Relaxed structures from a DFT study of Se on N's site at the I2 stacking fault on (0001) in GaN (P63mc)

They can include metastable forms and reference structures, such as a clean host or a free molecule. Learned potentials proposed many of the starting structures, and made any amorphous part.

A guest at one site (Ga120N119Se, charge +1), relaxed in r2SCAN:
240
Lattice="9.551 -5.5143 0 0 11.0286 0 -1.5918 -0.9191 25.9299" pbc="T T T"
Ga 4.775 -2.758 0.019
Ga 7.959 -2.758 0.018
Ga 0 -0.001 0.02
Ga 3.183 0 0.013
Ga 6.368 0 0.013
Ga 1.592 2.755 0.013
Ga 4.775 2.756 0.011
Ga 7.958 2.755 0.013
Ga -0.001 5.513 0.019
Ga 3.184 5.514 0.013
Ga 6.366 5.513 0.013
Ga 1.591 8.271 0.018
N 4.775 -2.758 1.961
N 7.959 -2.758 1.96
N 0 -0.001 1.961
N 3.183 0 1.957
N 6.367 0 1.957
N 1.592 2.756 1.957
N 4.775 2.756 1.956
N 7.958 2.756 1.957
N -0.001 5.514 1.961
N 3.184 5.514 1.957
N 6.366 5.513 1.957
N 1.591 8.271 1.96
Ga 6.367 -3.678 2.598
Ga 1.592 -0.92 2.599
Ga 4.775 -0.919 2.597
Ga 7.958 -0.92 2.599
Ga 0 1.838 2.599
Ga 3.184 1.838 2.597
Ga 6.367 1.837 2.597
Ga 1.592 4.594 2.597
Ga 4.775 4.594 2.597
Ga 7.958 4.594 2.597
Ga -0.001 7.352 2.598
Ga 3.183 7.351 2.599
N 6.367 -3.677 4.543
N 1.592 -0.919 4.545
N 4.776 -0.919 4.544
N 7.959 -0.92 4.545
N 0 1.838 4.545
N 3.184 1.838 4.544
N 6.367 1.838 4.544
N 1.592 4.595 4.544
N 4.775 4.595 4.544
N 7.958 4.594 4.544
N 0 7.352 4.543
N 3.183 7.352 4.545
Ga 4.776 -2.758 5.179
Ga 7.958 -2.758 5.18
Ga -0.001 -0.001 5.179
Ga 3.184 -0.001 5.179
Ga 6.368 0 5.18
Ga 1.592 2.757 5.179
Ga 4.776 2.757 5.179
Ga 7.959 2.756 5.179
Ga 0 5.515 5.179
Ga 3.184 5.515 5.18
Ga 6.367 5.515 5.179
Ga 1.591 8.271 5.18
N 4.777 -2.757 7.128
N 7.958 -2.758 7.129
N -0.002 -0.001 7.13
N 3.184 -0.001 7.129
N 6.37 -0.001 7.13
N 1.591 2.758 7.129
N 4.777 2.758 7.128
N 7.96 2.756 7.129
N 0.001 5.516 7.128
N 3.184 5.517 7.13
N 6.367 5.516 7.129
N 1.59 8.271 7.129
Ga 6.367 -3.676 7.766
Ga 1.591 -0.92 7.759
Ga 4.777 -0.92 7.759
Ga 7.964 -0.921 7.76
Ga -0.002 1.838 7.759
Ga 3.184 1.838 7.757
Ga 6.369 1.838 7.759
Ga 1.592 4.597 7.759
Ga 4.776 4.597 7.759
Ga 7.955 4.593 7.76
Ga 0 7.353 7.766
Ga 3.184 7.357 7.76
N 6.368 -3.676 9.723
N 1.589 -0.919 9.712
N 4.78 -0.919 9.712
N 7.97 -0.925 9.712
N -0.002 1.835 9.712
N 3.184 1.839 9.71
N 6.37 1.835 9.712
N 1.594 4.599 9.712
N 4.774 4.599 9.712
N 7.949 4.59 9.712
N 0 7.353 9.723
N 3.184 7.365 9.712
Ga 4.777 -2.753 10.35
Ga 7.963 -2.759 10.35
Ga -0.012 -0.006 10.327
Ga 3.184 -0.003 10.329
Ga 6.38 -0.006 10.327
Ga 1.59 2.759 10.329
Ga 4.779 2.759 10.329
Ga 7.957 2.755 10.35
Ga 0.004 5.514 10.35
Ga 3.184 5.529 10.327
Ga 6.364 5.514 10.35
Ga 1.591 8.276 10.35
N 7.966 -2.762 12.311
N 4.778 -2.748 12.312
N -0.025 -0.014 12.28
N 3.184 0 12.289
N 6.394 -0.014 12.28
N 1.592 2.758 12.289
N 4.777 2.758 12.289
N 7.953 2.752 12.312
N 0.009 5.512 12.312
N 3.184 5.545 12.28
N 6.36 5.512 12.312
N 1.591 8.281 12.311
Ga 7.952 -4.601 12.94
Ga 3.184 -1.832 12.944
Ga 6.377 -1.841 12.94
Ga 1.56 0.901 12.868
Ga 4.808 0.901 12.868
Ga 7.967 0.914 12.94
Ga 0.005 3.674 12.944
Ga 3.184 3.714 12.868
Ga 6.363 3.674 12.944
Ga 1.594 6.443 12.94
Ga 4.775 6.443 12.94
Ga -0.008 9.188 12.94
N 1.554 0.897 14.826
N 4.815 0.897 14.826
N 3.184 3.721 14.826
N 7.955 -4.603 14.902
N 3.184 -1.826 14.913
N 6.377 -1.838 14.902
N 7.964 0.911 14.902
N 0.011 3.671 14.913
N 6.358 3.671 14.913
N 1.597 6.442 14.902
N 4.771 6.442 14.902
N -0.009 9.191 14.902
Ga 3.184 1.839 15.153
Ga 6.368 -3.676 15.532
Ga 1.582 -0.922 15.536
Ga 4.787 -0.922 15.536
Ga 7.968 -0.923 15.549
Ga -0.008 1.831 15.536
Ga 6.377 1.831 15.536
Ga 1.594 4.607 15.536
Ga 4.774 4.607 15.536
Ga 7.952 4.591 15.548
Ga 0 7.353 15.532
Ga 3.184 7.362 15.548
N 6.368 -3.676 17.488
N 1.55 -0.975 17.504
N 4.818 -0.975 17.504
N 7.975 -0.928 17.509
N -0.07 1.83 17.504
Se 3.184 1.838 17.479
N 6.438 1.83 17.504
N 7.944 4.586 17.509
N 1.564 4.66 17.504
N 4.804 4.66 17.504
N 0 7.353 17.488
N 3.184 7.371 17.509
Ga 7.902 -4.612 18.156
Ga 6.411 -1.879 18.156
Ga 3.184 -1.828 18.162
Ga 8.017 0.902 18.156
Ga 0.009 3.671 18.162
Ga 6.359 3.671 18.162
Ga 1.578 6.491 18.156
Ga 4.79 6.491 18.156
Ga -0.043 9.149 18.156
Ga 1.301 0.751 18.278
Ga 5.068 0.751 18.278
Ga 3.184 4.013 18.278
N 7.952 -4.598 20.108
N 3.184 -1.832 20.112
N 6.374 -1.844 20.108
N 7.967 0.916 20.108
N 0.005 3.673 20.112
N 6.362 3.673 20.112
N 1.591 6.441 20.108
N 4.777 6.441 20.108
N -0.006 9.185 20.108
N 1.555 0.897 20.167
N 4.813 0.897 20.167
N 3.184 3.719 20.167
Ga 3.184 1.838 20.74
Ga 6.367 -3.676 20.769
Ga 1.587 -0.949 20.794
Ga 4.781 -0.949 20.794
Ga 7.961 -0.92 20.762
Ga -0.028 1.848 20.794
Ga 6.395 1.848 20.794
Ga 1.569 4.614 20.794
Ga 4.798 4.614 20.794
Ga 7.958 4.594 20.762
Ga 0 7.352 20.769
Ga 3.184 7.354 20.762
N 6.367 -3.677 22.71
N 1.591 -0.928 22.724
N 4.776 -0.928 22.724
N 7.958 -0.919 22.706
N -0.008 1.841 22.724
N 3.183 1.837 22.687
N 6.375 1.841 22.724
N 1.584 4.599 22.724
N 4.782 4.599 22.724
N 7.96 4.595 22.706
N 0 7.352 22.71
N 3.183 7.351 22.706
Ga 7.955 -4.599 23.364
Ga 3.183 -1.845 23.368
Ga 6.372 -1.841 23.363
Ga 1.592 0.919 23.351
Ga 4.775 0.919 23.351
Ga 7.963 0.915 23.364
Ga -0.006 3.679 23.368
Ga 3.183 3.675 23.351
Ga 6.373 3.679 23.368
Ga 1.592 6.438 23.363
Ga 4.775 6.438 23.364
Ga -0.005 9.188 23.364
N 7.957 -4.598 25.303
N 3.183 -1.84 25.306
N 6.369 -1.839 25.303
N 1.592 0.919 25.294
N 4.774 0.919 25.294
N 7.96 0.917 25.303
N -0.002 3.676 25.306
N 3.183 3.674 25.294
N 6.368 3.676 25.306
N 1.592 6.435 25.303
N 4.774 6.435 25.303
N -0.002 9.189 25.303

A guest at one site (Ga120N119Se, charge +1), relaxed in r2SCAN:
240
Lattice="9.551 -5.5143 0 0 11.0286 0 -1.5918 -0.9191 25.9299" pbc="T T T"
N 4.791 -2.765 1.947
N 7.931 -2.692 1.944
Se 0 0 1.901
N 3.254 -0.007 1.944
N 6.368 0 1.929
N 4.761 2.749 1.947
N 7.918 2.701 1.944
N 1.621 2.822 1.944
N 0.001 5.532 1.947
N 3.184 5.515 1.929
N 6.298 5.507 1.944
N 1.634 8.215 1.944
Ga 6.376 -3.68 2.602
Ga 4.833 -0.935 2.596
Ga 7.946 -0.861 2.596
Ga 3.176 1.834 2.602
Ga 6.325 1.798 2.596
Ga 4.72 4.579 2.596
Ga 1.606 4.653 2.596
Ga 3.227 7.312 2.596
Ga 0.001 7.362 2.602
Ga 1.879 -1.084 2.715
Ga 0.001 2.17 2.715
Ga 7.673 4.43 2.715
N 4.784 -0.922 4.548
N 7.959 -0.91 4.548
N 6.361 1.834 4.548
N 1.593 4.604 4.548
N 4.768 4.593 4.548
N 3.191 7.348 4.548
N 6.373 -3.679 4.552
N 1.629 -0.94 4.605
N 3.179 1.836 4.552
N 0.001 1.881 4.605
N 7.923 4.575 4.605
N 0.001 7.359 4.552
Ga 4.777 -2.757 5.202
Ga 7.937 -2.738 5.232
Ga 0.001 0 5.178
Ga 3.212 0.01 5.232
Ga 6.368 0 5.209
Ga 7.954 2.729 5.232
Ga 1.615 2.777 5.232
Ga 4.775 2.757 5.202
Ga 0.001 5.516 5.202
Ga 3.184 5.515 5.209
Ga 6.34 5.525 5.232
Ga 1.598 8.243 5.232
N 4.775 -2.756 7.146
N 0 0 7.126
N 4.777 2.758 7.146
N 0 5.514 7.146
N 7.953 -2.752 7.164
N 3.191 0.004 7.164
N 6.368 0 7.15
N 7.959 2.749 7.164
N 1.599 2.762 7.164
N 3.184 5.515 7.15
N 6.361 5.519 7.164
N 1.593 8.264 7.164
Ga 6.362 -3.673 7.808
Ga 1.591 -0.918 7.79
Ga 4.78 -0.922 7.803
Ga 7.96 -0.913 7.803
Ga 0.001 1.838 7.79
Ga 3.19 1.842 7.808
Ga 6.363 1.836 7.803
Ga 1.592 4.601 7.803
Ga 4.772 4.593 7.803
Ga 7.961 4.596 7.791
Ga 0 7.347 7.808
Ga 3.189 7.351 7.803
N 6.367 -3.675 9.746
N 1.591 -0.918 9.734
N 4.777 -0.92 9.744
N 7.96 -0.917 9.744
N 0.001 1.837 9.734
N 3.186 1.839 9.746
N 6.366 1.838 9.744
N 1.592 4.598 9.744
N 4.775 4.594 9.744
N 7.961 4.596 9.734
N 0 7.352 9.746
N 3.186 7.352 9.744
Ga 4.776 -2.757 10.388
Ga 7.961 -2.757 10.381
Ga 0 0 10.38
Ga 3.184 -0.001 10.381
Ga 6.368 0 10.386
Ga 1.591 2.758 10.381
Ga 4.776 2.758 10.388
Ga 7.959 2.759 10.381
Ga 0 5.515 10.388
Ga 3.184 5.515 10.386
Ga 6.369 5.513 10.381
Ga 1.593 8.273 10.381
N 4.776 -2.757 12.332
N 7.961 -2.757 12.328
N 0 0 12.326
N 3.184 0 12.328
N 6.368 0 12.331
N 1.592 2.757 12.328
N 4.776 2.758 12.332
N 7.959 2.758 12.328
N 0 5.515 12.332
N 3.184 5.515 12.331
N 6.368 5.514 12.328
N 1.592 8.273 12.328
Ga 7.96 -4.595 12.968
Ga 3.184 -1.837 12.969
Ga 6.369 -1.838 12.969
Ga 1.592 0.919 12.968
Ga 4.776 0.919 12.969
Ga 7.959 0.921 12.97
Ga 0.001 3.676 12.969
Ga 3.183 3.677 12.969
Ga 6.368 3.677 12.971
Ga 1.592 6.435 12.969
Ga 4.777 6.433 12.97
Ga 0 9.191 12.968
N 7.96 -4.596 14.918
N 3.184 -1.837 14.917
N 6.368 -1.838 14.917
N 1.592 0.919 14.917
N 4.776 0.919 14.917
N 7.959 0.92 14.919
N 0.001 3.676 14.917
N 3.184 3.677 14.917
N 6.368 3.677 14.92
N 1.592 6.434 14.917
N 4.777 6.433 14.919
N 0 9.191 14.918
Ga 6.369 -3.676 15.556
Ga 1.592 -0.919 15.556
Ga 4.776 -0.919 15.554
Ga 7.96 -0.919 15.554
Ga 0 1.838 15.556
Ga 3.184 1.838 15.554
Ga 6.367 1.839 15.557
Ga 1.592 4.596 15.554
Ga 4.776 4.595 15.557
Ga 7.96 4.596 15.558
Ga 0.001 7.354 15.556
Ga 3.184 7.353 15.554
N 6.369 -3.675 17.507
N 1.592 -0.92 17.507
N 4.776 -0.919 17.504
N 7.96 -0.919 17.502
N 0 1.839 17.507
N 3.184 1.839 17.502
N 6.367 1.839 17.508
N 1.592 4.596 17.504
N 4.776 4.595 17.508
N 7.96 4.596 17.51
N 0.001 7.353 17.507
N 3.184 7.353 17.502
Ga 7.96 -4.594 18.14
Ga 3.186 -1.839 18.136
Ga 6.368 -1.835 18.136
Ga 1.594 0.92 18.133
Ga 4.773 0.918 18.136
Ga 7.96 0.918 18.133
Ga 0 3.679 18.136
Ga 3.182 3.675 18.136
Ga 6.367 3.676 18.14
Ga 1.595 6.433 18.136
Ga 4.774 6.435 18.133
Ga 0.001 9.191 18.14
N 7.96 -4.593 20.098
N 3.188 -1.84 20.089
N 6.368 -1.833 20.089
N 1.596 0.922 20.084
N 4.771 0.917 20.089
N 7.96 0.915 20.084
N 0 3.682 20.089
N 3.18 3.674 20.089
N 6.366 3.676 20.098
N 1.597 6.431 20.089
N 4.772 6.436 20.084
N 0.002 9.19 20.098
Ga 6.359 -3.669 20.71
Ga 1.602 -0.914 20.71
Ga 4.776 -0.919 20.725
Ga 7.96 -0.919 20.725
Ga 0.01 1.845 20.71
Ga 3.184 1.839 20.725
Ga 6.367 1.827 20.71
Ga 1.592 4.596 20.725
Ga 4.766 4.6 20.71
Ga 7.96 4.596 20.721
Ga 0.001 7.342 20.71
Ga 3.184 7.353 20.725
N 6.351 -3.663 22.663
N 1.612 -0.911 22.663
N 4.776 -0.919 22.682
N 7.96 -0.918 22.683
N 3.183 1.838 22.683
N 6.365 1.818 22.663
N 0.017 1.852 22.663
N 1.592 4.596 22.682
N 4.756 4.604 22.663
N 7.96 4.596 22.697
N 0.003 7.332 22.663
N 3.185 7.352 22.683
Ga 7.96 -4.548 23.245
Ga 6.327 3.653 23.245
Ga 0.041 9.167 23.245
Ga 3.191 -1.84 23.315
Ga 6.367 -1.83 23.315
Ga 1.593 0.92 23.315
Ga 4.77 0.915 23.315
Ga 7.96 0.919 23.315
Ga 0.001 3.684 23.315
Ga 3.177 3.674 23.315
Ga 1.598 6.429 23.315
Ga 4.776 6.434 23.315
N 7.96 -4.545 25.2
N 6.324 3.652 25.2
N 0.044 9.166 25.2
N 3.189 -1.844 25.273
N 6.371 -1.83 25.273
N 1.583 0.914 25.282
N 4.768 0.918 25.273
N 7.96 0.93 25.282
N -0.002 3.684 25.273
N 3.179 3.671 25.273
N 1.6 6.432 25.273
N 4.785 6.429 25.282
Ga 7.96 4.596 25.49
Ga 3.19 -3.679 25.916
Ga 6.369 -3.665 25.906
Ga 1.601 -0.925 25.906
Ga 4.776 -0.919 25.903
Ga -0.001 1.849 25.906
Ga 3.178 1.835 25.916
Ga 6.358 1.834 25.906
Ga -1.591 4.603 25.916
Ga 1.592 4.596 25.903
Ga 4.767 4.589 25.906
Ga 0.011 7.349 25.906

A guest at one site (Ga120N119Se, charge +1), relaxed in r2SCAN:
240
Lattice="9.551 -5.5143 0 0 11.0286 0 -1.5918 -0.9191 25.9299" pbc="T T T"
Ga 7.902 -2.74 0.003
Ga 0.008 0.005 0.01
Ga 6.359 0.005 0.01
Ga 9.508 0.041 0.003
Ga 8.016 2.774 0.003
Ga 3.183 5.505 0.01
Ga 6.41 5.555 0.003
Ga 1.578 8.214 0.003
Ga 4.789 8.214 0.003
Ga 3.183 -0.331 0.123
Ga 1.305 2.923 0.123
Ga 5.062 2.923 0.123
N 4.776 -2.765 1.955
N 7.951 -2.754 1.955
N 0.005 0.003 1.96
N 3.183 -0.042 2.012
N 6.362 0.003 1.96
N 1.555 2.778 2.012
N 4.812 2.778 2.012
N 7.967 2.76 1.955
N -0.007 5.519 1.955
N 3.184 5.509 1.96
N 6.374 5.519 1.955
N 1.591 8.263 1.955
Ga 6.367 -3.676 2.616
Ga 1.569 -0.938 2.64
Ga 4.798 -0.938 2.64
Ga 7.958 -0.918 2.61
Ga -0.028 1.828 2.64
Ga 3.184 1.838 2.586
Ga 6.395 1.828 2.64
Ga 1.586 4.624 2.64
Ga 4.781 4.624 2.64
Ga 7.96 4.596 2.61
Ga 0 7.352 2.616
Ga 3.184 7.351 2.61
N 3.184 1.838 4.533
N 6.367 -3.676 4.558
N 1.585 -0.923 4.571
N 4.782 -0.923 4.571
N 7.96 -0.92 4.554
N -0.007 1.834 4.571
N 6.375 1.834 4.571
N 1.591 4.603 4.571
N 4.776 4.604 4.571
N 7.958 4.595 4.554
N 0 7.352 4.558
N 3.184 7.353 4.554
Ga 4.775 -2.762 5.211
Ga 7.955 -2.754 5.211
Ga -0.006 -0.003 5.215
Ga 3.184 0.001 5.198
Ga 6.373 -0.003 5.215
Ga 1.593 2.757 5.198
Ga 4.775 2.757 5.198
Ga 7.963 2.76 5.211
Ga -0.005 5.516 5.211
Ga 3.184 5.521 5.215
Ga 6.372 5.517 5.211
Ga 1.592 8.266 5.211
N 3.183 0.001 7.142
N 1.593 2.756 7.142
N 4.774 2.756 7.142
N 4.775 -2.759 7.151
N 7.958 -2.756 7.151
N -0.001 -0.001 7.153
N 6.368 -0.001 7.153
N 7.961 2.759 7.151
N -0.002 5.515 7.151
N 3.184 5.516 7.153
N 6.369 5.515 7.151
N 1.592 8.27 7.151
Ga 6.367 -3.676 7.795
Ga 1.593 -0.919 7.79
Ga 4.774 -0.919 7.79
Ga 7.959 -0.919 7.797
Ga 0.001 1.839 7.79
Ga 3.183 1.838 7.789
Ga 6.367 1.839 7.79
Ga 1.591 4.594 7.79
Ga 4.776 4.594 7.79
Ga 7.959 4.595 7.797
Ga 0 7.352 7.795
Ga 3.184 7.352 7.797
N 6.367 -3.676 9.738
N 1.592 -0.919 9.735
N 4.774 -0.919 9.735
N 7.959 -0.919 9.739
N 0.001 1.838 9.735
N 3.183 1.838 9.734
N 6.367 1.839 9.735
N 1.592 4.594 9.735
N 4.776 4.595 9.735
N 7.959 4.595 9.739
N 0 7.352 9.738
N 3.183 7.352 9.739
Ga 4.775 -2.756 10.374
Ga 7.96 -2.758 10.374
Ga 0.001 0 10.374
Ga 3.183 0 10.374
Ga 6.366 0.001 10.373
Ga 1.592 2.757 10.374
Ga 4.775 2.757 10.372
Ga 7.959 2.757 10.374
Ga 0 5.513 10.374
Ga 3.184 5.513 10.373
Ga 6.367 5.514 10.374
Ga 1.592 8.272 10.374
N 4.775 -2.757 12.323
N 7.96 -2.758 12.323
N 0 0 12.324
N 3.183 0 12.324
N 6.366 0.001 12.322
N 1.592 2.757 12.324
N 4.775 2.757 12.322
N 7.959 2.757 12.323
N 0 5.513 12.323
N 3.184 5.513 12.322
N 6.367 5.515 12.323
N 1.592 8.272 12.323
Ga 7.959 -4.595 12.96
Ga 3.183 -1.838 12.96
Ga 6.367 -1.838 12.957
Ga 1.592 0.919 12.962
Ga 4.775 0.92 12.96
Ga 7.959 0.919 12.958
Ga 0 3.676 12.96
Ga 3.184 3.676 12.96
Ga 6.367 3.676 12.957
Ga 1.592 6.433 12.957
Ga 4.775 6.433 12.958
Ga 0 9.19 12.96
N 7.959 -4.594 14.913
N 3.183 -1.839 14.913
N 6.367 -1.838 14.908
N 1.592 0.919 14.916
N 4.776 0.92 14.913
N 7.959 0.919 14.909
N -0.001 3.676 14.913
N 3.185 3.676 14.913
N 6.367 3.676 14.908
N 1.592 6.434 14.908
N 4.775 6.433 14.909
N 0 9.19 14.913
Ga 6.365 -3.675 15.544
Ga 1.591 -0.92 15.549
Ga 4.777 -0.92 15.542
Ga 7.957 -0.918 15.545
Ga -0.001 1.838 15.549
Ga 3.184 1.838 15.549
Ga 6.369 1.84 15.544
Ga 1.592 4.597 15.542
Ga 4.778 4.596 15.544
Ga 7.957 4.594 15.542
Ga 0 7.35 15.544
Ga 3.183 7.35 15.545
N 6.363 -3.673 17.497
N 1.592 -0.921 17.506
N 4.779 -0.921 17.493
N 7.954 -0.917 17.497
N -0.002 1.839 17.506
N 3.185 1.839 17.506
N 6.371 1.841 17.497
N 1.592 4.6 17.493
N 4.78 4.598 17.497
N 7.955 4.593 17.493
N 0 7.347 17.497
N 3.183 7.347 17.497
Ga 7.949 -4.6 18.118
Ga 3.193 -1.844 18.118
Ga 6.368 -1.838 18.133
Ga 1.592 0.919 18.129
Ga 4.785 0.914 18.118
Ga 7.959 0.919 18.133
Ga -0.001 3.687 18.118
Ga 3.184 3.687 18.118
Ga 6.367 3.676 18.133
Ga 1.592 6.434 18.133
Ga 4.775 6.433 18.133
Ga -0.009 9.184 18.118
N 7.939 -4.603 20.071
N 3.2 -1.851 20.071
N 6.366 -1.838 20.091
N 1.592 0.919 20.105
N 4.795 0.911 20.071
N 7.959 0.919 20.09
N -0.003 3.697 20.071
N 3.186 3.697 20.071
N 6.368 3.677 20.091
N 1.592 6.433 20.091
N 4.775 6.433 20.09
N -0.017 9.178 20.071
Ga 6.36 -3.673 20.722
Ga 1.592 -0.966 20.653
Ga 4.776 -0.919 20.723
Ga 7.953 -0.914 20.722
Ga 6.374 1.841 20.722
Ga -0.041 1.862 20.653
Ga 3.224 1.862 20.653
Ga 1.592 4.596 20.723
Ga 4.781 4.6 20.722
Ga 7.959 4.595 20.723
Ga -0.001 7.345 20.722
Ga 3.184 7.345 20.722
N 1.592 -0.969 22.607
N -0.044 1.863 22.607
N 3.227 1.863 22.607
N 6.362 -3.67 22.681
N 4.766 -0.914 22.689
N 7.951 -0.918 22.681
N 6.372 1.844 22.681
N 1.592 4.585 22.689
N 4.783 4.597 22.681
N 7.968 4.601 22.689
N 0.002 7.345 22.681
N 3.181 7.345 22.681
Ga 1.592 0.919 22.898
Ga 7.95 -4.588 23.314
Ga 3.182 -1.849 23.314
Ga 6.361 -1.834 23.324
Ga 4.784 0.926 23.314
Ga 7.959 0.919 23.311
Ga -0.01 3.68 23.314
Ga 3.194 3.68 23.314
Ga 6.373 3.68 23.324
Ga 1.592 6.426 23.324
Ga 4.775 6.433 23.311
Ga 0.001 9.18 23.314
Se 1.592 0.919 25.238
N 7.889 -4.587 25.282
N 3.212 -1.902 25.282
N 6.352 -1.829 25.285
N 4.845 0.927 25.282
N 7.959 0.919 25.266
N -0.042 3.733 25.282
N 3.225 3.733 25.282
N 6.382 3.685 25.285
N 1.592 6.416 25.285
N 4.775 6.433 25.266
N -0.028 9.126 25.282
